Relaxed crystal structures

Mn7AuN2 (P4/mmm), relaxed in r2SCAN:
{"group": "P4/mmm", "cell": {"a": 4, "c": 7.998}, "sites": [["Mn", "1a", 0, 0, 0], ["Mn", "1b", 0, 0, 0.5], ["Mn", "1c", 0.5, 0.5, 0], ["Mn", "4i", 0, 0.5, 0.2486], ["Au", "1d", 0.5, 0.5, 0.5], ["N", "2g", 0, 0, 0.2493]]}

Mn6AgGeN2 (P4/mmm), relaxed in r2SCAN:
{"group": "P4/mmm", "cell": {"a": 4.058, "c": 7.878}, "sites": [["Mn", "1a", 0, 0, 0], ["Mn", "1b", 0, 0, 0.5], ["Mn", "4i", 0, 0.5, 0.2604], ["Ag", "1c", 0.5, 0.5, 0], ["Ge", "1d", 0.5, 0.5, 0.5], ["N", "2g", 0, 0, 0.2488]]}

Mn4N3 (P4/mmm), relaxed in r2SCAN:
{"group": "P4/mmm", "cell": {"a": 2.962, "c": 8.1}, "sites": [["Mn", "1a", 0, 0, 0], ["Mn", "2h", 0.5, 0.5, 0.2458], ["Mn", "1b", 0, 0, 0.5], ["N", "2g", 0, 0, 0.2394], ["N", "1d", 0.5, 0.5, 0.5]]}

Mn6CuGeN2 (P4/mmm), relaxed in r2SCAN:
{"group": "P4/mmm", "cell": {"a": 4.009, "c": 7.784}, "sites": [["Mn", "1a", 0, 0, 0], ["Mn", "1b", 0, 0, 0.5], ["Mn", "4i", 0, 0.5, 0.2489], ["Cu", "1c", 0.5, 0.5, 0], ["Ge", "1d", 0.5, 0.5, 0.5], ["N", "2g", 0, 0, 0.2478]]}
